Relaxed structures from a DFT study of an O vacancy holding one H in amorphous In-Zn oxide (In:Zn = 5:1)

They can include metastable forms and reference structures, such as a clean host or a free molecule. Learned potentials proposed many of the starting structures, and made any amorphous part.

A periodic cell (HIn60O101Zn12, charge +1), relaxed in r2SCAN:
174
Lattice="13.2382 0 0 0 13.2382 0 0 0 13.2382" pbc="T T T"
In 9.266 4.812 0.012
O 7.429 2.027 0.196
In 11.155 1.616 0.3
Zn 7.202 8.284 0.334
In 13.136 12.223 0.253
O 2.03 8.279 0.474
O 12.34 8.438 0.538
Zn 7.905 0.024 0.608
O 6.005 6.763 0.559
In 2.33 10.262 0.635
In 5.397 1.944 0.691
In 5.489 11.069 0.871
O 10.569 6.119 1.037
In 3.999 7.524 0.976
O 10.335 3.345 1.121
O 11.348 11.443 1.07
O 5.931 13.126 1.055
O 1.36 3.401 1.272
In 3.343 4.247 1.438
In 0.661 7.107 1.49
Zn 9.638 7.644 1.537
O 9.487 0.685 1.572
O 12.484 0.69 1.644
In 1.437 1.393 1.718
O 2.616 6.093 1.723
O 4.231 9.599 1.662
O 7.958 4.697 1.792
O 3.681 2.199 1.943
O 0.818 10.992 1.855
O 10.024 9.442 2.069
In 8.421 2.618 2.207
In 12.174 9.754 2.218
O 7.83 7.9 2.252
O 7.153 11.259 2.277
O 13.05 5.559 2.518
In 11.223 4.593 2.569
In 6.604 6.098 2.573
In 10.947 12.79 2.739
O 6.488 1.95 2.849
O 4.896 7.358 3.04
O 4.716 4.667 3.215
In 6.15 13.012 3.246
In 8.256 9.788 3.281
O 1.6 0.3 3.416
O 12.961 8.168 3.423
O 12.519 3.239 3.682
O 12.159 11.334 3.732
In 4.547 2.675 3.842
O 9.743 3.502 3.77
In 4.558 9.34 3.794
H 10.443 6.1 3.863
In 1.092 11.487 3.924
In 0.804 4.609 4.093
O 2.476 9.779 4.068
O 4.896 11.377 4.235
O 10.174 0.564 4.363
O 4.6 0.723 4.513
O 9.533 10.959 4.492
In 4.03 6.178 4.578
Zn 11.718 7 4.618
O 2.313 3.19 4.713
O 1.964 6.397 4.708
O 6.712 9.38 4.656
O 6.979 5.89 4.792
In 11.204 2.257 4.899
In 1.2 8.428 4.928
In 8.877 4.916 5.022
O 7.158 13.02 5.119
In 1.424 1.23 5.298
Zn 3.676 12.421 5.383
In 11.313 10.307 5.464
O 12.867 5.68 5.633
O 4.512 8.011 5.635
Zn 6.619 7.703 5.693
O 10.816 8.319 5.695
O 0.169 10.1 5.69
O 1.823 12.324 5.745
In 9.14 12.6 5.697
O 12.693 1.064 5.799
O 5.063 3.056 5.928
O 7.918 3.271 5.943
In 6.264 11.074 5.902
In 5.839 1.091 6.254
Zn 6.386 4.42 6.287
O 3.701 5.482 6.69
O 9.939 5.477 6.666
O 10.939 2.84 6.946
In 3.17 3.425 6.868
In 1.57 6.034 6.907
O 4.949 12.494 6.944
O 2.781 1.415 6.961
O 7.844 7.896 7.114
O 1.577 8.089 7.079
O 8.024 11.302 7.103
In 11.873 4.73 7.249
O 11.373 11.652 7.158
O 1.097 4.052 7.335
In 0.727 11.261 7.317
O 9.528 0.589 7.397
In 9.887 7.441 7.419
In 3.63 8.796 7.414
In 11.739 0.646 7.623
In 8.847 2.615 7.628
O 5.49 9.865 7.554
O 6.909 1.348 7.999
O 6.538 5.131 8.017
O 11.873 6.782 8.162
O 2.619 10.623 8.207
In 7.573 9.554 8.297
O 0.363 13.084 8.288
In 8.013 12.848 8.629
O 9.774 9.172 8.724
In 2.282 0.6 8.778
In 4.694 5.664 8.755
In 4.621 11.444 8.836
O 4.106 7.614 9.015
In 0.127 7.944 8.992
O 13.11 10.084 8.963
O 3.502 3.931 9.081
In 11.108 10.716 9.113
O 12.255 4.265 9.34
O 1.401 6.209 9.294
O 8.95 3.431 9.544
In 1.23 4.094 9.471
O 9.348 6.558 9.544
O 6.631 11.484 9.495
O 4.184 0.147 9.697
O 11.425 1.16 9.687
Zn 5.777 1.261 9.653
In 7.732 5.29 9.731
O 9.471 11.806 9.758
O 1.484 2.081 10.049
Zn 11.227 5.928 9.966
O 7.366 8.933 10.319
O 5.916 3.013 10.428
In 1.899 10.433 10.368
O 7.731 0.606 10.549
In 10.941 3.132 10.545
O 5.932 6.205 10.521
O 4.052 10.187 10.503
O 1.693 12.574 10.49
In 5.16 8.333 10.731
In 9.632 8.319 10.717
O 1.118 8.519 10.767
In 0.017 0.825 10.885
O 11.686 7.574 10.953
In 9.876 0.019 11.125
In 3.969 3.34 11.167
O 10.956 10.088 11.341
In 7.389 10.862 11.268
In 7.74 2.546 11.397
In 2.01 6.751 11.446
O 2.163 4.49 11.48
O 10.782 4.944 11.723
O 9.782 1.966 11.917
O 7.757 4.675 11.862
Zn 12.735 9.183 11.944
In 3.122 13.139 11.912
O 12.536 2.587 12.064
O 3.915 7.259 12.057
O 11.775 13.143 12.113
O 4.188 1.569 12.23
O 0.819 10.694 12.306
Zn 5.94 5.461 12.356
O 8.667 11.892 12.583
Zn 11.692 6.633 12.695
O 6.286 9.78 12.683
In 0.531 4.042 12.77
O 0.367 6.088 12.757
O 9.022 8.453 12.777
O 1.365 0.481 13.044
O 4.76 4.06 13.109
In 10.002 10.32 13.232
O 3.675 11.661 13.193

A periodic cell (HIn60O101Zn12, charge +1), relaxed in HSE06:
174
Lattice="13.2382 0 0 0 13.2382 0 0 0 13.2382" pbc="T T T"
In 9.271 4.807 0.006
O 7.414 2.02 0.18
In 13.126 12.214 0.234
In 11.154 1.643 0.298
Zn 7.187 8.3 0.339
Zn 7.914 0.029 0.604
O 5.985 6.774 0.556
O 2.032 8.305 0.568
O 12.359 8.424 0.556
In 5.388 1.919 0.654
In 2.328 10.275 0.663
In 5.476 11.088 0.911
O 10.549 6.123 1.027
In 3.989 7.529 0.97
O 10.329 3.36 1.136
O 11.352 11.445 1.06
O 5.936 13.129 1.075
O 1.407 3.359 1.249
In 3.371 4.225 1.456
In 0.672 7.085 1.493
Zn 9.64 7.67 1.515
O 9.498 0.7 1.565
O 12.475 0.703 1.627
In 1.417 1.374 1.723
O 2.639 6.066 1.661
O 4.242 9.606 1.68
O 7.927 4.704 1.756
O 0.811 11.013 1.856
O 3.738 2.2 1.956
O 10.02 9.466 2.051
In 8.418 2.64 2.191
O 7.832 7.916 2.247
In 12.176 9.748 2.207
O 7.161 11.281 2.296
O 13.076 5.519 2.488
In 11.204 4.623 2.588
In 6.615 6.123 2.568
In 10.971 12.81 2.72
O 6.54 1.934 2.871
O 4.893 7.352 3.042
O 4.709 4.658 3.241
In 8.258 9.804 3.277
In 6.185 13.013 3.262
O 1.565 0.311 3.425
O 12.959 8.167 3.43
O 12.458 3.275 3.713
O 12.151 11.326 3.715
In 4.638 2.662 3.828
O 9.7 3.515 3.774
H 10.487 6.103 3.818
In 4.556 9.336 3.798
In 1.082 11.486 3.92
In 0.774 4.601 4.111
O 2.476 9.787 4.067
O 4.914 11.363 4.241
O 10.211 0.535 4.371
O 4.635 0.718 4.505
O 9.521 10.931 4.526
In 4.025 6.18 4.571
O 2.255 3.186 4.735
O 1.965 6.4 4.692
Zn 11.713 7.013 4.659
O 6.719 9.383 4.651
O 6.992 5.888 4.78
In 11.169 2.264 4.917
In 1.206 8.432 4.909
In 8.853 4.894 5.054
O 7.172 13.007 5.139
In 1.402 1.225 5.311
Zn 3.683 12.419 5.363
In 11.325 10.317 5.454
O 4.505 8.014 5.628
O 12.884 5.689 5.659
Zn 6.644 7.703 5.678
O 10.839 8.347 5.733
O 0.179 10.106 5.678
O 1.827 12.32 5.722
In 9.152 12.585 5.702
O 12.682 1.127 5.845
O 5.061 3.019 5.933
In 6.271 11.064 5.905
O 7.915 3.284 6
In 5.836 1.057 6.268
Zn 6.365 4.394 6.327
O 9.969 5.561 6.6
O 3.711 5.457 6.667
In 3.155 3.41 6.838
O 10.892 2.903 6.923
In 1.592 6.028 6.876
O 4.945 12.473 6.936
O 2.75 1.412 6.969
O 7.848 7.919 7.118
O 1.588 8.072 7.061
O 8.01 11.296 7.123
O 11.336 11.649 7.136
O 1.124 4.073 7.343
In 11.848 4.763 7.25
In 0.771 11.231 7.305
O 9.544 0.591 7.385
In 9.881 7.477 7.429
In 3.643 8.786 7.407
In 11.75 0.604 7.631
O 5.49 9.868 7.563
In 8.851 2.59 7.652
O 6.916 1.311 7.996
O 6.536 5.145 8.037
O 11.856 6.808 8.185
O 2.626 10.591 8.209
In 7.553 9.551 8.313
O 0.379 13.036 8.256
In 8.04 12.835 8.635
In 2.265 0.594 8.783
In 4.686 5.636 8.757
O 9.742 9.182 8.764
In 4.629 11.438 8.835
O 13.092 10.062 8.918
O 4.112 7.584 8.98
In 0.153 7.946 8.953
O 3.508 3.92 9.078
In 11.112 10.702 9.085
O 12.249 4.28 9.326
O 1.396 6.21 9.303
O 8.95 3.443 9.542
In 1.229 4.093 9.455
O 6.634 11.518 9.524
Zn 5.782 1.228 9.65
O 9.325 6.577 9.563
O 4.167 0.129 9.674
O 11.462 1.19 9.672
In 7.725 5.303 9.746
O 9.553 11.865 9.72
O 1.456 2.077 10.024
Zn 11.217 5.942 9.975
O 7.282 8.941 10.321
O 5.909 2.966 10.449
In 1.913 10.428 10.383
O 7.779 0.623 10.533
In 10.951 3.142 10.538
O 5.902 6.175 10.534
O 4.052 10.173 10.484
O 1.68 12.572 10.499
In 5.126 8.302 10.697
In 9.65 8.325 10.736
O 1.11 8.522 10.744
In 0.01 0.854 10.899
O 11.664 7.567 10.991
In 9.883 0.028 11.129
In 3.97 3.327 11.162
O 10.957 10.09 11.346
In 7.331 10.846 11.292
In 7.751 2.545 11.386
In 1.993 6.736 11.407
O 2.162 4.473 11.451
O 10.771 4.931 11.717
O 9.798 1.975 11.91
O 7.767 4.666 11.858
Zn 12.733 9.171 11.949
In 3.094 13.124 11.927
O 3.861 7.311 12.044
O 12.547 2.611 12.079
O 11.779 13.165 12.11
O 4.15 1.554 12.222
O 0.833 10.685 12.314
Zn 5.955 5.437 12.38
O 8.655 11.889 12.553
O 0.389 6.076 12.749
Zn 11.707 6.606 12.706
O 6.288 9.823 12.741
In 0.575 4.037 12.778
O 9.002 8.492 12.761
O 1.358 0.46 13.065
O 4.751 4.037 13.097
In 9.996 10.343 13.219
O 3.67 11.656 13.198

A periodic cell (HIn60O101Zn12, charge +1), relaxed in r2SCAN:
174
Lattice="13.2382 0 0 0 13.2382 0 0 0 13.2382" pbc="T T T"
In 9.274 4.815 0
O 7.385 1.969 0.159
In 13.159 12.276 0.224
In 11.145 1.687 0.331
Zn 7.184 8.286 0.306
O 2.019 8.277 0.47
O 12.335 8.447 0.525
O 5.994 6.765 0.554
In 2.319 10.264 0.618
Zn 7.879 13.161 0.647
In 5.351 1.927 0.688
In 5.478 11.06 0.841
O 10.533 6.164 1.016
In 3.982 7.519 0.978
O 11.378 11.463 1.016
O 5.883 13.11 1.052
O 10.29 3.388 1.235
O 1.26 3.497 1.431
O 9.484 0.647 1.533
In 3.325 4.273 1.451
In 0.641 7.13 1.544
Zn 9.62 7.71 1.467
O 12.486 0.727 1.637
O 4.227 9.601 1.648
In 1.439 1.434 1.734
O 7.918 4.678 1.745
O 2.561 6.105 1.765
O 0.839 11.053 1.837
O 3.61 2.212 1.924
O 10.03 9.491 2.033
In 8.319 2.57 2.062
O 7.819 7.923 2.223
In 12.199 9.793 2.165
O 7.203 11.293 2.214
In 6.61 6.104 2.565
In 10.948 4.776 2.733
In 10.971 12.783 2.677
O 6.384 1.946 2.793
O 12.804 5.83 2.813
O 4.88 7.358 3.022
O 4.69 4.668 3.199
In 6.127 13.02 3.241
In 8.255 9.795 3.251
O 1.571 0.325 3.428
O 13.164 8.335 3.372
O 12.302 3.356 3.649
O 12.147 11.301 3.707
In 4.514 2.68 3.835
In 4.588 9.349 3.772
O 9.367 2.856 3.894
In 1.066 11.517 3.919
In 0.745 4.564 4.039
O 2.55 9.898 4.114
O 4.942 11.399 4.189
O 10.383 0.338 4.456
O 4.546 0.728 4.518
Zn 12.04 7.013 4.498
H 8.692 2.806 4.648
In 4.023 6.183 4.572
O 6.694 9.392 4.622
O 9.484 10.815 4.601
O 2.285 3.209 4.697
O 1.952 6.418 4.69
O 6.959 5.935 4.777
In 11.238 2.153 4.882
In 9.056 5.178 4.887
In 1.334 8.496 4.954
O 7.168 13.047 5.107
In 1.507 1.232 5.325
Zn 3.671 12.351 5.342
In 11.334 10.242 5.432
O 10.915 8.188 5.539
O 4.491 8.037 5.616
O 12.914 5.614 5.668
Zn 6.623 7.72 5.668
O 0.189 10.103 5.699
In 9.152 12.536 5.714
O 12.786 1.138 5.848
O 1.827 12.335 5.754
O 5.104 3.086 5.903
O 8.037 3.435 5.872
In 6.281 11.077 5.89
Zn 6.45 4.491 6.199
In 5.768 1.074 6.261
O 3.711 5.503 6.683
O 9.901 5.442 6.769
O 10.948 2.816 6.913
In 3.22 3.451 6.897
In 1.559 6.019 6.866
O 4.935 12.458 6.917
O 2.872 1.429 6.979
O 7.91 7.926 7.039
O 1.605 8.074 7.101
O 8.01 11.322 7.121
O 11.387 11.64 7.128
In 11.85 4.715 7.248
In 0.721 11.281 7.322
O 9.517 0.615 7.368
O 1.163 4.043 7.371
In 9.954 7.448 7.364
In 3.653 8.802 7.425
O 5.523 9.859 7.549
In 11.732 0.664 7.613
In 8.858 2.675 7.583
O 6.9 1.386 7.961
O 6.553 5.106 7.995
O 11.913 6.804 8.144
O 2.627 10.632 8.199
In 7.61 9.546 8.267
O 0.354 13.105 8.302
In 8.022 12.89 8.624
In 4.726 5.674 8.749
O 9.82 9.175 8.672
In 2.283 0.619 8.779
In 4.632 11.446 8.83
O 4.133 7.618 9.014
In 0.161 7.953 8.998
O 13.13 10.1 8.97
O 3.517 3.962 9.11
In 11.123 10.739 9.099
O 12.253 4.276 9.331
O 1.401 6.219 9.37
O 8.954 3.444 9.522
In 1.236 4.116 9.494
O 9.368 6.577 9.542
O 6.627 11.54 9.498
Zn 5.763 1.295 9.615
O 4.188 0.159 9.676
O 11.409 1.193 9.679
In 7.755 5.308 9.704
O 9.495 11.841 9.741
Zn 11.243 5.947 9.948
O 1.483 2.098 10.049
O 7.4 8.95 10.284
O 5.908 3.022 10.429
In 1.902 10.45 10.36
O 7.773 0.644 10.525
In 10.931 3.157 10.54
O 5.959 6.225 10.519
O 4.056 10.185 10.488
O 1.689 12.593 10.49
In 5.156 8.335 10.742
In 9.651 8.335 10.691
O 1.127 8.54 10.786
In -0.001 0.853 10.857
O 11.705 7.577 10.951
In 9.873 0.056 11.129
In 3.968 3.363 11.178
In 7.386 10.86 11.24
O 10.961 10.092 11.314
In 7.735 2.561 11.384
O 2.148 4.481 11.535
In 1.984 6.76 11.491
O 10.792 4.957 11.727
O 7.764 4.678 11.847
O 9.782 2.018 11.944
Zn 12.739 9.198 11.933
In 3.114 13.153 11.906
O 12.53 2.609 12.081
O 3.91 7.24 12.063
O 11.776 13.182 12.102
O 4.178 1.58 12.216
O 0.815 10.719 12.298
Zn 5.952 5.46 12.353
O 6.259 9.766 12.639
O 8.658 11.89 12.552
Zn 11.694 6.643 12.691
In 0.527 4.034 12.823
O 0.355 6.079 12.846
O 9.007 8.485 12.75
O 1.384 0.542 13.055
O 4.747 4.07 13.126
In 10.007 10.345 13.199
O 3.668 11.647 13.152

A periodic cell (HIn60O101Zn12, charge +1), relaxed in HSE06:
174
Lattice="13.2382 0 0 0 13.2382 0 0 0 13.2382" pbc="T T T"
In 9.278 4.808 0.003
O 7.375 1.967 0.151
In 13.152 12.268 0.208
In 11.143 1.704 0.328
Zn 7.17 8.302 0.313
O 2.02 8.293 0.543
O 12.357 8.433 0.549
O 5.979 6.774 0.554
In 2.312 10.269 0.637
Zn 7.884 13.171 0.629
In 5.345 1.909 0.676
In 5.46 11.071 0.872
O 10.514 6.164 1.018
In 3.976 7.524 0.975
O 11.383 11.461 1.008
O 5.884 13.106 1.06
O 10.281 3.393 1.244
O 1.296 3.46 1.386
Zn 9.621 7.732 1.448
O 9.492 0.648 1.518
In 3.338 4.255 1.466
O 12.475 0.734 1.616
In 0.652 7.107 1.554
In 1.439 1.422 1.74
O 7.892 4.68 1.726
O 2.583 6.087 1.723
O 4.233 9.604 1.665
O 0.833 11.064 1.835
O 3.635 2.207 1.938
O 10.024 9.513 2.017
In 8.311 2.578 2.054
O 7.823 7.938 2.221
In 12.2 9.786 2.159
O 7.193 11.304 2.236
In 6.625 6.129 2.564
In 10.949 4.782 2.742
In 10.99 12.797 2.66
O 6.397 1.931 2.785
O 12.829 5.792 2.8
O 4.884 7.353 3.026
O 4.668 4.657 3.227
In 8.256 9.812 3.248
In 6.138 13.014 3.248
O 1.538 0.336 3.437
O 13.135 8.317 3.389
O 12.269 3.358 3.683
O 12.148 11.291 3.691
In 4.557 2.669 3.829
In 4.582 9.349 3.778
O 9.334 2.812 3.892
In 1.063 11.517 3.911
In 0.708 4.55 4.085
O 2.537 9.892 4.097
O 4.944 11.391 4.202
O 10.408 0.315 4.449
O 4.575 0.727 4.514
Zn 12.023 7.024 4.538
H 8.67 2.801 4.641
In 4.012 6.192 4.562
O 6.697 9.402 4.617
O 9.48 10.803 4.615
O 2.236 3.201 4.714
O 1.948 6.428 4.687
O 6.987 5.939 4.766
In 11.204 2.149 4.902
In 9.069 5.178 4.897
In 1.329 8.502 4.94
O 7.177 13.037 5.106
In 1.472 1.227 5.336
Zn 3.675 12.367 5.344
In 11.345 10.26 5.425
O 4.478 8.046 5.609
O 10.921 8.224 5.579
O 12.911 5.626 5.692
Zn 6.652 7.727 5.651
O 0.196 10.107 5.695
O 1.824 12.332 5.734
In 9.154 12.53 5.702
O 12.763 1.169 5.88
O 5.114 3.059 5.906
O 8.065 3.462 5.891
In 6.283 11.074 5.891
Zn 6.46 4.481 6.21
In 5.788 1.055 6.259
O 3.726 5.48 6.655
O 9.911 5.508 6.758
In 1.589 6.018 6.84
O 10.927 2.862 6.9
In 3.218 3.437 6.874
O 4.943 12.457 6.913
O 2.828 1.433 6.981
O 7.913 7.955 7.047
O 1.616 8.06 7.09
O 8 11.325 7.128
O 11.378 11.628 7.12
O 9.533 0.619 7.34
In 11.82 4.751 7.26
In 0.749 11.262 7.315
O 1.195 4.071 7.372
In 9.949 7.488 7.379
In 3.665 8.8 7.42
In 11.738 0.63 7.619
In 8.87 2.666 7.587
O 5.521 9.872 7.554
O 6.919 1.363 7.948
O 6.559 5.104 8.01
O 11.9 6.839 8.175
O 2.633 10.613 8.197
In 7.593 9.552 8.279
O 0.37 13.072 8.283
In 8.055 12.885 8.621
In 4.731 5.642 8.744
O 9.789 9.187 8.715
In 2.273 0.617 8.784
In 4.642 11.448 8.829
O 13.125 10.084 8.943
O 4.153 7.586 8.97
In 0.195 7.956 8.966
O 3.531 3.948 9.105
In 11.134 10.722 9.083
O 12.25 4.296 9.323
O 1.398 6.22 9.388
O 8.96 3.456 9.511
In 1.243 4.119 9.476
O 6.634 11.578 9.52
O 4.178 0.152 9.648
Zn 5.776 1.273 9.599
O 9.347 6.595 9.576
O 11.439 1.223 9.661
In 7.754 5.314 9.715
O 9.579 11.902 9.695
O 1.456 2.098 10.024
Zn 11.238 5.967 9.965
O 7.319 8.96 10.282
In 1.914 10.448 10.371
O 7.821 0.663 10.501
O 5.904 2.978 10.454
In 10.936 3.167 10.532
O 5.936 6.191 10.528
O 4.059 10.166 10.46
O 1.688 12.595 10.501
In 5.129 8.302 10.703
In 9.663 8.341 10.714
O 1.126 8.542 10.769
In 13.228 0.874 10.855
O 11.681 7.575 11.001
In 9.884 0.064 11.125
In 3.973 3.349 11.179
O 10.956 10.095 11.319
In 7.327 10.845 11.26
In 7.745 2.557 11.379
O 2.154 4.465 11.506
In 1.972 6.751 11.47
O 10.784 4.941 11.731
O 7.776 4.664 11.848
O 9.797 2.02 11.935
Zn 12.737 9.185 11.94
In 3.089 13.144 11.931
O 12.536 2.619 12.086
O 3.87 7.287 12.053
O 11.787 13.191 12.087
O 4.146 1.569 12.222
O 0.825 10.711 12.302
Zn 5.967 5.437 12.376
O 8.644 11.884 12.519
Zn 11.708 6.616 12.713
O 8.989 8.521 12.739
O 6.26 9.805 12.69
In 0.561 4.023 12.806
O 0.377 6.064 12.842
O 1.383 0.517 13.084
O 4.737 4.052 13.123
O 3.66 11.632 13.15
In 10 10.369 13.188
